Relaxed crystal structures

YFeSc2O6 (P63/mmc), relaxed in r2SCAN+U:
{"group": "P6_3/mmc", "cell": {"a": 5.589, "c": 11.341}, "sites": [["Y", "2c", "1/3", "2/3", 0.25], ["Fe", "2d", "1/3", "2/3", 0.75], ["Sc", "4f", "1/3", "2/3", 0.5052], ["O", "12k", 0.4933, 0.9866, 0.6231]]}

YFeSc2O6 (Ibca), relaxed in r2SCAN+U:
{"group": "Ibca", "cell": {"a": 9.995, "b": 9.954, "c": 9.882}, "sites": [["Fe", "8b", 0.25, 0.25, 0.25], ["Y", "8c", 0.9661, 0, 0.25], ["Sc", "8d", 0.25, 0.9581, 0], ["Sc", "8e", 0, 0.25, 0.9655], ["O", "16f", 0.3847, 0.1657, 0.3816], ["O", "16f", 0.3731, 0.3815, 0.1542], ["O", "16f", 0.155, 0.3818, 0.397]]}

YFeSc2O6 (P21), relaxed in r2SCAN+U:
{"group": "P2_1", "cell": {"a": 5.251, "b": 5.555, "c": 7.749, "beta": 90.43}, "sites": [["Y", "2a", 0.7262, 0.065, 0.0006], ["Sc", "2a", 0.7641, 0.9406, 0.4997], ["Fe", "2a", 0.2521, -0.0009, 0.7437], ["Sc", "2a", 0.2502, -0.0018, 0.2573], ["O", "2a", 0.8703, 0.4518, 0.0032], ["O", "2a", 0.6005, 0.5741, 0.4959], ["O", "2a", 0.435, 0.2996, 0.8132], ["O", "2a", 0.0735, 0.6849, 0.6735], ["O", "2a", 0.4445, 0.3058, 0.1878], ["O", "2a", 0.0628, 0.6768, 0.3251]]}

YFeSc2O6 (Pc), relaxed in r2SCAN+U:
{"group": "Pc", "cell": {"a": 30.906, "b": 5.323, "c": 5.622, "beta": 92.55}, "sites": [["Sc", "2a", 0.997, 0.2504, 0.02], ["Sc", "2a", 0.0509, 0.2467, 0.597], ["Sc", "2a", 0.1237, 0.7491, 0.5054], ["Sc", "2a", 0.1772, 0.7514, 0.0715], ["Sc", "2a", 0.2497, 0.2496, 0.981], ["Sc", "2a", 0.3034, 0.2512, 0.5476], ["Sc", "2a", 0.3756, 0.7509, 0.4586], ["Sc", "2a", 0.4301, 0.7513, 0.0243], ["Fe", "2a", 0.4975, 0.2495, 0.934], ["Fe", "2a", 0.6204, 0.2502, 0.9489], ["Fe", "2a", 0.744, 0.2495, 0.9739], ["Fe", "2a", 0.8678, 0.2496, 1.0081], ["Y", "2a", 0.5571, 0.2669, 0.4957], ["Y", "2a", 0.6805, 0.2345, 0.3951], ["Y", "2a", 0.8041, 0.2668, 0.5572], ["Y", "2a", 0.9267, 0.2381, 0.4545], ["O", "2a", 0.9833, 0.0874, 0.681], ["O", "2a", 0.0199, 0.4455, 0.3206], ["O", "2a", 0.0604, 0.1017, 0.9544], ["O", "2a", 0.1098, 0.5994, 0.1452], ["O", "2a", 0.1481, 0.9514, 0.7891], ["O", "2a", 0.1858, 0.6008, 0.4294], ["O", "2a", 0.2364, 0.0995, 0.6208], ["O", "2a", 0.2742, 0.4512, 0.2651], ["O", "2a", 0.3118, 0.1013, 0.9061], ["O", "2a", 0.3628, 0.6005, 0.0973], ["O", "2a", 0.4002, 0.95, 0.744], ["O", "2a", 0.4374, 0.6057, 0.3842], ["O", "2a", 0.488, 0.0774, 0.5857], ["O", "2a", 0.5166, 0.4541, 0.206], ["O", "2a", 0.5611, 0.14, 0.8913], ["O", "2a", 0.6108, 0.4358, 0.26], ["O", "2a", 0.638, 0.0514, 0.6561], ["O", "2a", 0.685, 0.3605, 1.004], ["O", "2a", 0.7338, 0.0648, 0.6577], ["O", "2a", 0.7618, 0.4487, 0.2754], ["O", "2a", 0.8087, 0.1384, 0.9502], ["O", "2a", 0.8572, 0.4379, 0.3178], ["O", "2a", 0.8853, 0.0507, 0.7162], ["O", "2a", 0.9339, 0.3632, 0.0662]]}

YFeSc2O6 (Pna21), relaxed in r2SCAN+U:
{"group": "Pna2_1", "cell": {"a": 5.425, "b": 8.961, "c": 10.259}, "sites": [["Sc", "4a", 0.2219, 0.1457, 0.572], ["Y", "4a", 0.6667, 0.0749, 0.7952], ["Fe", "4a", 0.1394, 0.1523, 0.0236], ["Sc", "4a", 0.8192, 0.1591, 0.3108], ["O", "4a", 1.0041, 0.3273, 0.4268], ["O", "4a", 0.5197, 0.4922, 0.4382], ["O", "4a", 0.6556, 1.0128, 0.1914], ["O", "4a", 0.1577, 0.1506, 0.2069], ["O", "4a", 0.9286, 0.208, 0.6806], ["O", "4a", 0.4482, 0.1915, 0.9539]]}

YFeSc2O6 (Pc), relaxed in r2SCAN+U:
{"group": "Pn", "cell": {"a": 5.31, "b": 22.176, "c": 7.688, "beta": 90}, "sites": [["Fe", "2a", 0, 0.8078, 0], ["Fe", "2a", 0.5028, 0.9362, -0.0001], ["Fe", "2a", 0.0017, 0.0621, -0.0022], ["Fe", "2a", 0.5005, 0.1886, -0.0044], ["Y", "2a", 0.5195, 0.8291, 0.2471], ["Y", "2a", 0.982, 0.9547, 0.2482], ["Y", "2a", 0.5204, 0.0799, 0.2482], ["Y", "2a", 0.9874, 0.2023, 0.2417], ["Sc", "2a", 0.0089, 0.3126, 0.9928], ["Sc", "2a", 0.5094, 0.4335, 0.9952], ["Sc", "2a", 0.0072, 0.5574, 0.9955], ["Sc", "2a", 0.51, 0.6804, 0.9955], ["Sc", "2a", 0.5115, 0.3221, 0.2179], ["Sc", "2a", 0.007, 0.447, 0.2213], ["Sc", "2a", 0.512, 0.5711, 0.2219], ["Sc", "2a", -0.0009, 0.6998, 0.2311], ["O", "2a", 0.1212, 0.793, 0.249], ["O", "2a", 0.3875, 0.9276, 0.2491], ["O", "2a", 0.1125, 0.054, 0.2503], ["O", "2a", 0.3935, 0.1775, 0.254], ["O", "2a", 0.1456, 0.2985, 0.2522], ["O", "2a", 0.3679, 0.4153, 0.2562], ["O", "2a", 0.1545, 0.5383, 0.2562], ["O", "2a", 0.3576, 0.6644, 0.2505], ["O", "2a", 0.31, 0.8575, 0.9479], ["O", "2a", 0.1955, 0.9851, 0.9424], ["O", "2a", 0.3117, 0.1101, 0.9416], ["O", "2a", 0.1779, 0.2292, 0.9522], ["O", "2a", 0.3642, 0.3461, 0.9469], ["O", "2a", 0.1494, 0.4664, 0.9531], ["O", "2a", 0.3656, 0.5906, 0.9535], ["O", "2a", 0.1739, 0.7248, 0.9363], ["O", "2a", 0.8085, 0.8854, 0.0618], ["O", "2a", 0.6986, 0.0116, 0.0592], ["O", "2a", 0.8002, 0.1361, 0.0563], ["O", "2a", 0.7034, 0.2592, 0.0735], ["O", "2a", 0.8006, 0.381, 0.1019], ["O", "2a", 0.7121, 0.5047, 0.1032], ["O", "2a", 0.8147, 0.6311, 0.1], ["O", "2a", 0.7007, 0.7578, 0.076]]}

YFeSc2O6 (Pnma), relaxed in r2SCAN+U:
{"group": "Pbnm", "cell": {"a": 5.151, "b": 11.035, "c": 9.081}, "sites": [["Sc", "8d", 0.9933, 0.6253, 0.4341], ["Y", "4c", 0.9828, 0.9129, 0.25], ["Fe", "4c", 0.438, 0.7218, 0.25], ["O", "4c", 0.7976, 0.7151, 0.25], ["O", "4c", 0.252, 0.5744, 0.25], ["O", "8d", 0.2519, 0.7896, 0.0902], ["O", "8d", 0.7096, 0.9683, 0.0802]]}

YFeSc2O6 (P-1), relaxed in r2SCAN+U:
{"group": "P-1", "cell": {"a": 6.21, "b": 6.279, "c": 12.541, "alpha": 92.2, "beta": 92.27, "gamma": 92.17}, "sites": [["Y", "2i", 0.0742, 0.2633, 0.2809], ["Y", "2i", 0.441, 0.9189, 0.3684], ["Fe", "1a", 0, 0, 0], ["Fe", "1b", 0, 0, 0.5], ["Fe", "2i", 0.4885, 0.5037, 0.7578], ["Sc", "2i", 0.0675, 0.2457, 0.7861], ["Sc", "2i", 0.2551, 0.5571, 0.5356], ["Sc", "2i", 0.2521, 0.5649, 0.034], ["Sc", "2i", 0.4353, 0.9338, 0.8792], ["O", "2i", 0.0745, 0.9263, 0.3438], ["O", "2i", 0.0716, 0.3118, 0.9606], ["O", "2i", 0.0765, 0.3076, 0.4644], ["O", "2i", 0.0894, 0.9323, 0.8498], ["O", "2i", 0.1868, 0.5141, 0.6999], ["O", "2i", 0.2012, 0.558, 0.1982], ["O", "2i", 0.3037, 0.8982, 0.5364], ["O", "2i", 0.309, 0.9157, 0.0371], ["O", "2i", 0.3978, 0.1978, 0.7804], ["O", "2i", 0.4212, 0.1901, 0.2583], ["O", "2i", 0.454, 0.5688, 0.4011], ["O", "2i", 0.4608, 0.6008, 0.9092]]}
